Relaxed point defects in Al2SbP (I-42d)

Each is one defect in a periodic cell, named by the atoms that it adds and removes. Nearby atoms may have rearranged, and its site needn't be the most stable one. Unless it was free, the lattice is the bulk crystal's, which may come from another functional.

One interstitial P atom (Al24P13Sb12, charge -1), loosely relaxed in r2SCAN+rVV10:
49
Lattice="2.9071 -8.7213 -5.7703 2.9071 8.7213 -5.7703 8.7213 -2.9071 5.7703" pbc="T T T"
Sb 5.802 -2.876 -8.634
Al 4.103 1.417 -7.509
Al 7.227 -1.101 -7.265
Al 4.348 -4.56 -7.206
P 6.042 0.788 -6.521
Sb 8.692 -2.921 -5.906
P 5.796 -5.798 -5.777
Sb 14.515 -2.915 -5.735
Sb 8.768 2.812 -5.657
Sb 2.924 2.933 -5.708
P 5.823 5.785 -5.738
P 6.22 -0.771 -4.965
Al 7.02 -4.305 -4.357
Al 10.306 -1.438 -4.439
Al 4.586 -7.263 -4.325
Al 12.829 -4.368 -4.321
Al 7.061 1.305 -4.251
Al 4.615 4.356 -4.266
Al 4.368 -1.667 -4.039
P 5.876 -8.736 -2.966
Sb 2.879 -5.689 -3.025
P 11.488 -2.906 -3.024
Sb 8.699 -5.783 -2.921
P 5.845 2.858 -2.892
Sb 2.817 0.036 -2.803
Sb 8.846 -0.002 -2.778
P 5.775 -3.065 -2.73
Al 7.261 -7.484 -1.486
Al 10.124 -4.079 -1.484
Al 7.274 -1.692 -1.465
Al 10.18 -9.959 -1.447
Al 1.437 -1.7 -1.378
Al 4.36 1.702 -1.436
Al 10.244 1.689 -1.373
Al 7.301 4.093 -1.446
Al 4.347 -4.295 -1.312
P 8.706 -8.718 -0.053
Sb 11.573 -5.756 -0.068
P 8.713 -2.897 0.013
Sb 5.835 0.007 -0.043
P 8.74 2.89 -0.002
Al 9.898 -7.194 1.342
Al 4.196 -1.465 1.409
Al 9.926 -1.436 1.443
Al 7.484 1.467 1.436
Al 7.525 -4.37 1.451
P 8.742 -5.809 2.905
Sb 5.839 -2.927 2.88
P 8.709 0.019 2.886

One interstitial P atom (Al24P13Sb12, charge -3), loosely relaxed in r2SCAN+rVV10:
49
Lattice="2.9071 -8.7213 -5.7703 2.9071 8.7213 -5.7703 8.7213 -2.9071 5.7703" pbc="T T T"
Sb 5.748 -0.177 -11.371
Sb 5.961 -2.843 -8.481
Al 4.638 0.912 -7.418
Al 4.337 -4.625 -7.259
Al 7.398 -1.148 -7.116
Sb 3.179 2.634 -6.235
P 5.85 -5.828 -5.801
Sb 2.905 -2.93 -5.719
Sb 8.732 -2.839 -5.69
P 5.918 -0.041 -5.696
P 11.591 -0.008 -5.624
Al 4.347 4.313 -4.51
Al 4.642 -7.317 -4.395
Al 12.725 -4.843 -4.363
Al 7.066 -4.386 -4.307
Al 4.575 -1.436 -4.284
Al 7.068 1.484 -4.277
Al 10.442 -1.506 -4.167
P 5.677 2.962 -3.052
Sb 2.858 0.109 -2.954
P 5.888 -8.673 -2.863
Sb 3.012 -5.868 -2.932
Sb 8.82 -5.816 -2.881
P 11.716 -3.12 -2.94
P 5.81 -2.924 -2.858
Sb 8.724 0.01 -2.8
P 11.569 2.898 -2.78
Al 6.998 4.362 -1.7
Al 1.448 -1.605 -1.458
Al 4.39 1.705 -1.503
Al 7.355 -7.465 -1.41
Al 4.357 -4.148 -1.407
Al 10.195 -4.094 -1.371
Al 7.252 -1.677 -1.392
Al 10.12 -10.066 -1.195
Al 10.043 1.724 -1.22
P 8.324 3.149 -0.332
Sb 5.87 -5.788 0.042
P 2.88 -2.884 -0.018
Sb 5.848 0.09 -0.002
P 8.765 -2.812 0.064
P 10.069 1.353 1.131
Al 4.15 -1.382 1.382
Al 9.992 -1.082 1.36
Al 7.722 1.49 1.396
Al 7.537 -4.294 1.512
Al 9.934 -7.267 1.571
Sb 5.798 -2.802 2.854
P 8.553 -0.146 3.128

One interstitial P atom (Al24P13Sb12, charge +2, atomic moments summing to 0.5 μB), relaxed in r2SCAN+rVV10:
49
Lattice="2.9071 -8.7213 -5.7703 2.9071 8.7213 -5.7703 8.7213 -2.9071 5.7703" pbc="T T T"
Sb 5.843 -2.941 -8.666
P 8.637 -0.027 -8.655
Al 4.31 -4.547 -7.256
Al 7.235 -1.271 -7.187
Al 4.385 1.219 -7.223
P 5.709 -5.743 -5.762
P 5.822 0.001 -5.775
P 11.619 -0.014 -5.768
Sb 2.942 2.89 -5.793
P 5.792 5.811 -5.78
Sb 8.734 -2.918 -5.736
P 8.8 -6.36 -5.175
Al 4.55 -7.237 -4.325
Al 12.977 -4.311 -4.319
Al 6.878 -4.21 -4.339
Al 10.414 -1.459 -4.316
Al 4.525 -1.372 -4.348
Al 7.046 1.454 -4.348
Al 4.609 4.335 -4.333
Sb 2.896 -5.788 -2.889
P 11.659 -2.913 -2.918
P 5.733 -2.77 -2.851
Sb 2.885 0.065 -2.871
Sb 8.779 0.071 -2.911
P 5.853 2.897 -2.884
Sb 8.698 5.762 -2.871
Sb 8.436 -5.763 -2.739
Al 10.104 -9.971 -1.461
Al 4.338 -4.107 -1.45
Al 10.21 -4.079 -1.474
Al 7.361 -1.628 -1.524
Al 10.352 1.694 -1.534
Al 4.292 1.81 -1.451
Al 7.144 -7.634 -1.37
Al 1.464 -1.648 -1.449
Al 7.269 4.07 -1.373
P 8.991 2.978 -0.11
Sb 5.81 -5.786 -0.024
Sb 11.607 -5.789 -0.042
P 8.705 -2.891 -0.044
Sb 5.645 -0.121 -0.014
Sb 0.022 0.053 -0.043
Al 7.92 1.408 1.235
Al 9.97 -7.259 1.399
Al 7.493 -4.344 1.416
Al 9.951 -1.441 1.402
Al 4.033 -1.551 1.556
P 8.804 -5.758 2.801
P 8.683 -0.035 2.874

One interstitial P atom (Al24P13Sb12, charge -2, atomic moments summing to 0.2 μB), loosely relaxed in r2SCAN+rVV10:
49
Lattice="2.9071 -8.7213 -5.7703 2.9071 8.7213 -5.7703 8.7213 -2.9071 5.7703" pbc="T T T"
Sb 5.8 -0.016 -11.441
Sb 5.777 -2.971 -8.68
Al 7.224 -1.229 -7.253
Al 4.556 0.96 -7.337
Al 4.315 -4.654 -7.193
Sb 3.543 3.136 -6.373
P 5.854 -5.809 -5.774
Sb 8.671 -2.855 -5.758
Sb 8.691 2.926 -5.751
Sb 2.898 -2.932 -5.724
P 5.866 -0.077 -5.708
P 11.527 0.043 -5.624
Al 4.673 4.46 -4.423
Al 4.648 -7.266 -4.34
Al 7.086 -4.39 -4.287
Al 12.803 -4.4 -4.317
Al 4.574 -1.47 -4.279
Al 7.043 1.455 -4.293
Al 10.332 -1.447 -4.23
Sb 8.82 -5.89 -2.942
Sb 2.964 -5.823 -2.916
P 11.591 -2.958 -2.873
P 5.82 -2.929 -2.87
Sb 2.891 0.065 -2.92
P 5.786 2.959 -2.948
P 5.823 -8.685 -2.846
Sb 8.696 0.022 -2.806
P 11.549 2.964 -2.823
Al 4.388 1.724 -1.475
Al 7.16 4.263 -1.513
Al 7.291 -7.442 -1.42
Al 10.15 -4.188 -1.414
Al 4.348 -4.099 -1.411
Al 7.236 -1.674 -1.412
Al 1.435 -1.609 -1.443
Al 10.081 1.72 -1.305
Al 10.019 -9.998 -1.203
P 8.597 3.122 -0.108
P 8.669 -2.956 -0.004
P 2.991 -2.732 -0.004
Sb 5.9 0.113 -0.007
P 10.218 0.568 0.867
Al 4.214 -1.286 1.441
Al 7.83 1.384 1.37
Al 7.448 -4.337 1.483
Al 9.903 -7.227 1.555
Al 9.698 -1.508 1.58
Sb 5.778 -2.826 2.885
P 8.529 -0.122 3.158

One interstitial Sb atom (Al24P12Sb13, charge +1), loosely relaxed in r2SCAN+rVV10:
49
Lattice="2.9071 -8.7213 -5.7703 2.9071 8.7213 -5.7703 8.7213 -2.9071 5.7703" pbc="T T T"
Sb 5.831 -2.943 -8.694
P 8.668 -0.028 -8.672
Al 4.346 -4.555 -7.252
Al 4.349 1.194 -7.255
Al 7.221 -1.255 -7.229
Sb 8.708 -2.914 -5.761
P 5.804 0.006 -5.794
P 11.622 -0.014 -5.782
P 5.782 5.823 -5.782
P 5.699 -5.755 -5.75
Sb 8.62 2.925 -5.696
Sb 8.959 -6.139 -4.895
Al 12.919 -4.386 -4.377
Al 4.594 4.33 -4.359
Al 4.537 -7.256 -4.325
Al 6.791 -4.195 -4.289
Al 10.409 -1.474 -4.347
Al 4.489 -1.336 -4.349
Al 6.971 1.442 -4.289
P 11.624 -2.962 -2.951
Sb 2.894 -5.801 -2.887
P 5.679 -2.713 -2.856
Sb 8.771 0.035 -2.943
Sb 2.909 0.109 -2.855
P 5.801 2.912 -2.862
Sb 8.729 5.781 -2.894
Sb 8.132 -5.513 -2.391
Al 10.409 1.679 -1.654
Al 10.123 -9.962 -1.466
Al 7.372 -1.666 -1.517
Al 1.481 -1.632 -1.478
Al 4.332 -4.098 -1.445
Al 10.185 -4.099 -1.444
Al 4.343 1.784 -1.36
Al 7.297 4.097 -1.448
Al 7.072 -7.629 -1.291
P 9.025 2.904 -0.253
Sb 11.649 -5.782 -0.076
P 8.735 -2.87 -0.005
Sb 5.755 -0.143 -0.043
Sb 11.636 -0.022 -0.048
Al 8.123 1.123 1.026
Al 10.027 -7.269 1.346
Al 7.507 -4.352 1.403
Al 4.09 -1.525 1.501
Al 9.946 -1.435 1.457
P 8.872 -5.76 2.733
P 8.727 -0.031 2.922
Sb 8.719 -2.887 5.727

One interstitial Sb atom (Al24P12Sb13, charge +3), loosely relaxed in r2SCAN+rVV10:
49
Lattice="2.9071 -8.7213 -5.7703 2.9071 8.7213 -5.7703 8.7213 -2.9071 5.7703" pbc="T T T"
Sb 5.809 -2.936 -8.676
P 8.686 -0.024 -8.646
Al 7.167 -1.203 -7.262
Al 4.407 -4.564 -7.191
Al 4.376 1.257 -7.227
Sb 8.733 -2.786 -5.78
P 5.792 0.014 -5.779
P 5.795 5.808 -5.769
Sb 2.912 8.698 -5.753
P 5.847 -5.819 -5.732
Sb 8.737 -5.796 -5.634
Al 4.557 -1.438 -4.379
Al 7.069 1.437 -4.375
Al 4.574 4.359 -4.351
Al 4.568 -7.283 -4.3
Al 12.864 -4.351 -4.301
Al 10.461 -1.418 -4.287
Al 6.907 -4.193 -4.208
Sb 2.801 -0.107 -2.963
Sb 2.913 -5.793 -2.9
P 11.66 -2.89 -2.894
Sb 8.727 0.007 -2.915
P 5.858 2.915 -2.925
P 11.599 2.905 -2.883
P 5.724 -2.795 -2.81
Sb 8.672 -5.798 -2.724
Al 4.249 1.552 -1.649
Al 7.425 4.296 -1.641
Al 7.341 -1.68 -1.48
Al 10.164 1.654 -1.465
Al 10.202 -9.957 -1.377
Al 7.184 -7.589 -1.385
Al 4.325 -4.136 -1.427
Al 10.266 -4.073 -1.425
Al 1.405 -1.723 -1.415
P 8.731 -8.718 -0.001
Sb 5.825 -5.793 -0.022
Sb 11.616 -5.848 -0.01
P 8.741 -2.916 -0.037
Sb 5.8 -0.087 0.002
Sb 11.624 0.002 -0.017
P 8.701 2.892 0.028
Al 7.541 -4.382 1.396
Al 9.956 -1.461 1.394
Al 9.932 -7.261 1.46
Al 4.055 -1.468 1.457
Al 7.604 1.298 1.59
Sb 5.936 -2.79 2.762
P 8.818 -0.091 2.978

One interstitial Sb atom (Al24P12Sb13, charge -1), loosely relaxed in r2SCAN+rVV10:
49
Lattice="2.9071 -8.7213 -5.7703 2.9071 8.7213 -5.7703 8.7213 -2.9071 5.7703" pbc="T T T"
Sb 5.818 -2.918 -8.691
P 8.632 -0.036 -8.709
Al 4.316 -4.532 -7.257
Al 4.413 1.284 -7.265
Al 7.241 -1.259 -7.225
P 5.684 -5.787 -5.825
Sb 8.736 -2.936 -5.805
P 5.806 0.018 -5.804
Sb 2.939 2.916 -5.786
Sb 8.625 2.875 -5.745
Al 10.426 -1.392 -4.452
Al 4.52 -7.267 -4.365
Al 12.893 -4.376 -4.385
Al 6.927 -4.315 -4.413
Al 4.488 -1.333 -4.355
Al 6.981 1.434 -4.269
Al 4.62 4.35 -4.326
Sb 8.368 -6.789 -4.11
Sb 2.895 -5.75 -2.951
P 5.666 -2.852 -3.038
P 11.723 -2.814 -3.008
Sb 8.737 -0.069 -2.933
Sb 2.963 0.091 -2.782
P 5.78 2.876 -2.825
Sb 8.211 -4.897 -2.092
Al 7.482 -2.1 -1.693
Al 7.224 -7.441 -1.614
Al 10.132 -9.931 -1.525
Al 4.346 -4.097 -1.48
Al 1.46 -1.668 -1.493
Al 10.243 1.648 -1.545
Al 7.279 4.115 -1.474
Al 10.419 -3.875 -1.363
Al 4.468 1.693 -1.202
Sb 6.017 -0.362 -0.311
P 8.701 -8.637 -0.145
Sb 11.648 -5.756 -0.06
P 8.824 2.891 -0.123
P 2.889 -2.9 -0.025
P 8.875 -2.813 0.143
Al 7.797 1.139 1.069
Al 9.949 -7.225 1.328
Al 7.513 -4.348 1.372
Al 4.17 -1.415 1.362
Al 10.039 -1.369 1.58
P 8.749 -5.807 2.801
Sb 5.797 -2.913 2.828
P 8.725 0.03 2.892
Sb 8.688 -2.896 5.687

One interstitial Sb atom (Al24P12Sb13, charge -3), loosely relaxed in r2SCAN+rVV10:
49
Lattice="2.9071 -8.7213 -5.7703 2.9071 8.7213 -5.7703 8.7213 -2.9071 5.7703" pbc="T T T"
Sb 5.821 2.78 -8.717
Sb 5.613 -1.847 -7.727
Al 4.535 0.737 -7.481
Al 4.366 -4.456 -7.409
Al 7.823 -0.636 -6.751
Sb 3.091 2.534 -6.05
P 5.768 -5.736 -5.917
Sb 8.712 -2.974 -5.839
P 11.636 -0.053 -5.794
P 5.836 0.154 -5.543
Al 4.853 4.02 -4.684
Al 4.604 -7.263 -4.516
Al 7.062 -4.412 -4.397
Al 4.572 -1.45 -4.373
Al 10.266 -1.425 -4.422
Al 12.731 -4.376 -4.314
Al 7.115 1.546 -4.183
Sb 2.567 4.991 -4.011
P 5.869 -8.665 -3.135
P 5.839 -2.926 -2.979
P 11.413 -2.919 -3.005
Sb 2.847 -0.044 -2.887
P 11.57 2.848 -2.861
P 5.787 2.92 -2.856
Sb 8.662 5.808 -2.933
Sb 8.613 -5.897 -2.833
Sb 8.781 0.043 -2.828
Al 4.39 -4.184 -1.572
Al 10.132 -9.996 -1.484
Al 10.096 -4.168 -1.483
Al 7.283 -1.682 -1.506
Al 4.299 1.675 -1.49
Al 7.228 4.125 -1.478
Al 7.099 -7.649 -1.357
Al 1.391 -1.725 -1.443
Al 10.261 1.646 -1.22
P 2.961 -2.963 -0.146
Sb 5.798 -0.017 -0.096
P 8.59 2.891 -0.053
Sb 11.548 -5.853 0.003
Sb 5.803 -5.77 -0.012
P 8.685 -2.92 -0.014
Sb 11.551 5.754 -0.026
Al 4.119 -1.466 1.318
Al 9.97 -1.439 1.379
Al 7.401 1.448 1.429
Al 9.899 -7.324 1.473
Al 7.487 -4.37 1.457
P 8.65 -0.033 2.84

One interstitial Sb atom (Al24P12Sb13, charge +2, atomic moments summing to 0.4 μB), loosely relaxed in r2SCAN+rVV10:
49
Lattice="2.9071 -8.7213 -5.7703 2.9071 8.7213 -5.7703 8.7213 -2.9071 5.7703" pbc="T T T"
Sb 5.829 -2.941 -8.683
P 8.666 -0.029 -8.669
Al 4.368 -4.554 -7.224
Al 7.201 -1.237 -7.235
Al 4.345 1.22 -7.241
Sb 8.705 -2.877 -5.758
P 5.796 0.017 -5.793
P 11.622 -0.014 -5.769
Sb 8.675 2.933 -5.756
P 5.745 -5.779 -5.736
Sb 8.946 -6.049 -5.082
Al 4.51 -1.355 -4.357
Al 4.588 4.349 -4.363
Al 4.536 -7.262 -4.317
Al 12.904 -4.371 -4.327
Al 6.805 -4.181 -4.275
Al 10.415 -1.456 -4.323
Al 7.004 1.458 -4.339
Sb 2.889 -5.797 -2.886
P 11.626 -2.934 -2.925
Sb 8.749 0.043 -2.94
Sb 2.892 0.055 -2.864
P 5.822 2.92 -2.903
P 5.682 -2.733 -2.843
Sb 8.269 -5.582 -2.472
Al 10.325 1.682 -1.597
Al 1.457 -1.652 -1.452
Al 7.376 -1.688 -1.529
Al 4.329 1.754 -1.456
Al 7.293 4.166 -1.514
Al 10.131 -9.971 -1.431
Al 4.323 -4.108 -1.446
Al 10.218 -4.08 -1.418
Al 7.116 -7.639 -1.332
P 8.91 2.918 -0.157
Sb 11.637 -5.801 -0.042
P 2.885 -2.896 -0.011
P 8.741 -2.874 0
Sb 5.77 -0.14 -0.046
Sb 11.619 -0.002 -0.031
Al 8.107 0.99 1.013
Al 9.988 -7.264 1.389
Al 7.511 -4.355 1.399
Al 4.08 -1.516 1.503
Al 9.956 -1.447 1.47
P 8.813 -5.765 2.786
Sb 5.844 -2.906 2.853
P 8.739 -0.045 2.961
Sb 8.714 -2.904 5.753

One interstitial Sb atom (Al24P12Sb13, charge -2, atomic moments summing to 0.2 μB), loosely relaxed in r2SCAN+rVV10:
49
Lattice="2.9071 -8.7213 -5.7703 2.9071 8.7213 -5.7703 8.7213 -2.9071 5.7703" pbc="T T T"
Sb 5.801 2.8 -8.685
Sb 5.398 -1.955 -7.76
Al 4.317 -4.543 -7.387
Al 4.551 0.758 -7.438
Al 7.583 -0.878 -7.017
Sb 3.077 2.519 -6.052
P 5.769 -5.756 -5.896
Sb 8.735 -2.883 -5.824
P 11.607 -0.024 -5.797
P 5.94 0.113 -5.58
Al 4.848 4.02 -4.689
Al 4.597 -7.24 -4.442
Al 12.728 -4.381 -4.357
Al 7.032 -4.343 -4.435
Al 4.589 -1.452 -4.399
Al 10.294 -1.384 -4.352
Al 7.115 1.549 -4.166
Sb 2.531 4.895 -4.046
P 5.906 -8.637 -3.013
P 5.821 -2.919 -2.964
P 11.461 -2.894 -3.016
Sb 8.695 -5.775 -2.939
Sb 2.868 -0.034 -2.917
P 5.775 2.924 -2.856
Sb 8.69 5.771 -2.921
Sb 8.766 0.063 -2.789
P 11.58 2.857 -2.837
Al 7.305 -7.47 -1.475
Al 4.396 -4.19 -1.541
Al 10.145 -4.126 -1.466
Al 1.431 -1.714 -1.454
Al 7.26 -1.681 -1.49
Al 4.296 1.673 -1.493
Al 7.199 4.15 -1.475
Al 10.122 -10.022 -1.449
Al 10.267 1.664 -1.215
P 2.975 -2.946 -0.112
Sb 5.776 -0.01 -0.072
P 8.578 2.905 -0.068
Sb 11.527 -5.873 0.024
Sb 5.831 -5.821 -0.014
P 8.681 -2.92 -0.023
Sb 11.599 5.753 0.002
Al 7.512 -4.395 1.443
Al 4.146 -1.479 1.384
Al 9.958 -1.448 1.383
Al 7.427 1.441 1.412
Al 9.878 -7.315 1.497
P 8.611 -0.067 2.847

One interstitial Al atom (Al25P12Sb12, charge +3), loosely relaxed in r2SCAN+rVV10:
49
Lattice="2.9071 -8.7213 -5.7703 2.9071 8.7213 -5.7703 8.7213 -2.9071 5.7703" pbc="T T T"
Sb 5.893 -2.875 -8.59
Al 4.483 1.141 -7.318
Al 4.362 -4.592 -7.104
Al 7.405 -1.12 -7.102
Sb 2.977 2.909 -5.858
P 5.832 -5.827 -5.757
P 5.827 0.003 -5.755
Sb 8.747 -2.935 -5.746
Al 4.587 -7.248 -4.302
Al 7.019 -4.347 -4.321
Al 12.893 -4.246 -4.343
Al 4.596 -1.459 -4.331
Al 10.423 -1.425 -4.349
Al 7.068 1.482 -4.339
Al 4.674 4.377 -4.343
P 5.83 -8.709 -2.9
Sb 2.914 -5.773 -2.886
Sb 8.684 -5.774 -2.857
P 5.81 -2.896 -2.898
P 11.623 -2.889 -2.892
Sb 2.937 0.019 -2.906
Sb 8.719 -0.006 -2.911
P 5.824 2.898 -2.884
Al 10.198 1.699 -1.593
Al 10.191 -4.136 -1.457
Al 1.483 -1.666 -1.475
Al 7.276 -1.689 -1.479
Al 7.259 4.188 -1.51
Al 10.141 -9.96 -1.405
Al 7.263 -7.48 -1.439
Al 4.381 -4.116 -1.44
Al 4.357 1.69 -1.448
P 8.721 -2.915 -0.055
Sb 5.781 -0.045 -0.064
P 8.729 -8.694 -0.015
Sb 5.816 -5.801 -0.016
Sb 11.626 -5.792 -0.005
P 2.919 -2.883 -0.021
Sb 0.056 0.029 -0.037
P 8.774 2.881 0.035
Al 9.958 -7.259 1.426
Al 7.511 -4.361 1.398
Al 4.133 -1.457 1.446
Al 9.96 -1.548 1.398
Al 7.284 1.461 1.418
Al 10.141 1.463 1.446
P 8.76 -5.772 2.84
P 8.752 0.028 2.81
Sb 5.861 -2.895 2.853

Sb in place of one Al atom (Al63P32Sb33, charge +2), relaxed in r2SCAN+rVV10:
128
Lattice="0 -11.6284 -11.5406 -11.6284 0 -11.5406 11.6284 0 -11.5406" pbc="T T T"
Al -1.517 -10.479 -30.227
Sb 2.897 -8.728 -28.836
Al -4.585 -10.184 -27.414
Al 1.219 -10.17 -27.382
Al -1.219 -7.262 -27.393
Sb -2.908 -11.619 -25.962
P -0.004 -8.715 -25.953
P 5.805 -8.721 -25.96
Sb 2.902 -5.82 -25.97
Al -7.235 -9.987 -24.566
Al -1.456 -9.948 -24.515
Al 4.348 -9.946 -24.521
Al -4.351 -7.496 -24.527
Al 1.457 -7.493 -24.517
Al -1.454 -4.143 -24.524
Sb -5.804 -11.624 -23.079
Sb -0.001 -11.624 -23.077
Sb 5.805 -11.626 -23.082
P -2.909 -8.718 -23.078
P 2.904 -8.719 -23.076
P 8.688 -8.712 -23.081
Sb -0.005 -5.815 -23.082
Sb 5.807 -5.808 -23.071
P 2.909 -2.923 -23.085
Sb -10.016 -10.17 -21.619
Al -4.122 -10.173 -21.638
Al 1.679 -10.175 -21.639
Al 7.465 -10.175 -21.639
Al -1.681 -7.266 -21.637
Al 4.126 -7.266 -21.639
Al -7.46 -7.221 -21.606
Al -4.14 -4.371 -21.637
Al 1.678 -4.379 -21.647
Al -1.737 -1.496 -21.589
P -2.908 -11.625 -20.195
P 2.905 -11.624 -20.195
Sb -5.811 -8.721 -20.203
Sb -0.002 -8.719 -20.203
Sb 5.805 -8.719 -20.196
P -2.912 -5.817 -20.196
P 2.902 -5.813 -20.196
P 8.712 -5.798 -20.183
Sb -0.002 -2.914 -20.208
Sb 5.817 -2.906 -20.174
Sb 11.478 -8.632 -20.058
P 2.971 -0.101 -20.118
Al -1.45 -10.395 -18.763
Al 4.354 -10.4 -18.755
Al 1.444 -7.042 -18.762
Al 7.247 -7.038 -18.76
Al -1.468 -4.584 -18.754
Al 4.354 -4.595 -18.756
Al -7.225 -10.364 -18.71
Al -10.129 -6.995 -18.701
Al -4.364 -7.034 -18.749
Al -7.257 -4.572 -18.745
Al 1.398 -1.275 -18.702
Al -4.384 -1.244 -18.748
P -0.003 -11.626 -17.32
P 5.809 -11.623 -17.314
Sb -2.911 -8.723 -17.32
Sb 2.901 -8.716 -17.315
Sb 8.723 -8.694 -17.306
P -5.816 -5.812 -17.307
P -0.002 -5.803 -17.324
P 5.808 -5.811 -17.308
P 11.622 -5.802 -17.3
Sb -2.911 -2.905 -17.309
Sb 2.919 -2.914 -17.296
Sb 8.717 -2.903 -17.305
P -0.008 -0.008 -17.275
P 5.829 -0.001 -17.292
Al -4.582 -10.154 -15.86
Al 1.218 -10.166 -15.894
Al -7.036 -7.262 -15.865
Al 4.584 -7.276 -15.879
Al -1.248 -7.246 -15.898
Al -10.391 -4.351 -15.866
Al -4.589 -4.355 -15.869
Al 1.206 -4.357 -15.868
Al 7.034 -4.355 -15.868
Al -7.032 -1.46 -15.879
Al 4.585 -1.446 -15.857
Al -1.246 -1.472 -15.845
Sb 2.901 -11.62 -14.451
P -0.012 -8.702 -14.46
P 5.823 -8.716 -14.435
Sb -2.912 -5.811 -14.427
Sb 2.918 -5.807 -14.436
Sb 8.715 -5.809 -14.429
P -5.815 -2.904 -14.425
P -0.001 -2.91 -14.412
P 5.809 -2.905 -14.421
Sb 2.901 0 -14.422
Sb 8.732 -0.016 -14.423
Al -1.518 -9.857 -13.046
Al -4.382 -7.473 -12.993
Al 1.399 -7.443 -13.033
Al -7.262 -4.147 -12.998
Al -1.473 -4.128 -12.987
Al 4.35 -4.122 -12.979
Al -10.113 -1.716 -13.032
Al -4.354 -1.681 -12.994
Al 1.449 -1.675 -12.975
Al 7.255 -1.678 -12.976
Sb 11.499 -0.065 -11.676
P 2.953 -8.634 -11.613
Sb 5.814 -5.812 -11.559
Sb -0.005 -5.797 -11.534
P -2.911 -2.898 -11.537
P 2.9 -2.905 -11.535
P 8.714 -2.915 -11.546
Al -1.743 -7.207 -10.158
Al -4.138 -4.351 -10.108
Al 1.676 -4.343 -10.089
Al -7.452 -1.495 -10.142
Al -1.68 -1.444 -10.1
Al 4.126 -1.447 -10.097
Sb -0.006 -2.9 -8.654
Sb 5.807 -2.909 -8.668
P 8.693 -0.001 -8.652
P 2.904 -5.799 -8.648
Al -1.45 -4.568 -7.21
Al -4.352 -1.217 -7.209
Al 1.453 -1.223 -7.219
Sb 2.904 -2.898 -5.771
Al -1.215 -1.455 -4.343
P -0.003 -2.902 -2.882

Al in place of one Sb atom (Al65P32Sb31, charge -2), relaxed in r2SCAN+rVV10:
128
Lattice="0 -11.6284 -11.5406 -11.6284 0 -11.5406 11.6284 0 -11.5406" pbc="T T T"
Al 0.001 -11.625 -34.616
Al -1.447 -10.404 -30.336
Sb -2.901 -8.733 -28.865
P 0.001 -5.828 -28.858
Al -4.591 -10.169 -27.417
Al 1.227 -10.174 -27.423
Al -1.237 -7.272 -27.418
Sb 2.908 -11.625 -25.971
P 0 -8.721 -25.969
Sb -2.906 -5.814 -25.966
Al -1.459 -9.952 -24.531
Al 4.368 -9.951 -24.519
Al -7.297 -9.947 -24.533
Al -4.366 -7.489 -24.529
Al 1.452 -7.484 -24.523
Al -1.461 -4.107 -24.529
Sb -5.827 -11.626 -23.078
Sb -0.001 -11.627 -23.079
P -8.71 -8.711 -23.073
P -2.91 -8.722 -23.083
P 2.906 -8.719 -23.078
Sb -5.815 -5.811 -23.075
Sb -0.002 -5.802 -23.082
Al -9.985 -10.294 -21.759
Al -1.641 -1.332 -21.761
Al -4.142 -10.18 -21.641
Al 1.679 -10.173 -21.634
Al 7.532 -10.181 -21.638
Al -7.501 -7.269 -21.648
Al -1.681 -7.256 -21.646
Al 4.139 -7.257 -21.637
Al -4.129 -4.355 -21.648
Al 1.678 -4.333 -21.632
P -8.704 -11.606 -20.18
P -2.907 -11.627 -20.189
P 2.907 -11.627 -20.189
Sb -11.592 -8.757 -20.241
Sb -5.816 -8.72 -20.194
Sb -0.005 -8.717 -20.197
Sb 5.818 -8.727 -20.21
P -8.723 -5.817 -20.192
P -2.907 -5.808 -20.193
P 2.903 -5.81 -20.195
P 8.726 -5.82 -20.195
Sb -0.037 -2.871 -20.243
P -2.923 -0.023 -20.181
Al -10.203 -7.066 -18.779
Al -4.358 -7.045 -18.753
Al 7.265 -7.049 -18.758
Al -7.273 -4.58 -18.752
Al -1.427 -4.56 -18.78
Al 4.362 -4.58 -18.758
Al 1.446 -1.224 -18.796
Al -7.257 -10.417 -18.744
Al -1.448 -10.399 -18.741
Al 4.365 -10.389 -18.749
Al 1.454 -7.037 -18.749
Al -4.372 -1.209 -18.744
Sb -8.719 -8.719 -17.317
Sb -2.906 -8.72 -17.3
Sb 2.9 -8.723 -17.302
P -5.815 -5.813 -17.308
P -0.001 -5.798 -17.319
P 5.814 -5.814 -17.314
Sb -8.725 -2.905 -17.298
Sb -2.91 -2.907 -17.317
Sb 2.9 -2.894 -17.324
P -0.001 0 -17.324
Al -7.044 -7.274 -15.865
Al -1.208 -7.262 -15.875
Al 4.584 -7.268 -15.87
Al -10.422 -4.363 -15.873
Al -4.585 -4.353 -15.864
Al 1.235 -4.354 -15.877
Al 7.044 -4.358 -15.871
Al -1.228 -1.454 -15.882
Al 4.589 -1.457 -15.878
Al -4.561 -10.197 -15.84
Al 1.228 -10.172 -15.831
Al -7.068 -1.429 -15.838
Sb -2.874 -11.597 -14.383
P -5.807 -8.722 -14.422
P -0.012 -8.7 -14.436
P 5.811 -8.723 -14.426
Sb -8.723 -5.811 -14.428
Sb -2.908 -5.817 -14.429
Sb 2.903 -5.812 -14.426
P -11.617 -2.924 -14.433
P -5.822 -2.905 -14.421
P -0.002 -2.906 -14.427
P 5.815 -2.903 -14.428
Sb -8.757 -0.03 -14.381
Sb -2.912 -0.003 -14.431
Al -4.347 -7.503 -12.968
Al 1.459 -7.519 -12.988
Al -7.282 -4.125 -12.967
Al -1.453 -4.145 -12.981
Al 4.364 -4.137 -12.989
Al -4.369 -1.676 -12.976
Al 1.457 -1.676 -12.989
Al 7.295 -1.679 -12.994
Al -1.328 -9.999 -12.873
Al -10.3 -1.628 -12.868
Sb -5.814 -5.814 -11.55
P -2.904 -8.721 -11.549
Sb 0.002 -5.824 -11.539
P -8.725 -2.908 -11.547
P -2.907 -2.91 -11.537
P 2.908 -2.905 -11.542
P 8.709 -2.914 -11.534
Sb 5.826 0 -11.538
Al -1.678 -7.297 -10.091
Al -4.139 -4.373 -10.096
Al 1.679 -4.369 -10.103
Al -1.68 -1.453 -10.093
Al -7.531 -1.447 -10.097
Al 4.141 -1.446 -10.1
Sb -5.819 -2.902 -8.669
Sb 0.001 -2.909 -8.654
Sb 5.813 -2.906 -8.653
Al -1.454 -4.592 -7.208
Al -4.365 -1.24 -7.21
Al 1.448 -1.227 -7.2
Sb -2.899 -2.904 -5.763
P -5.797 0.001 -5.758
P -0.001 0.001 -5.753
P 5.797 0 -5.756
Al -1.229 -1.454 -4.291
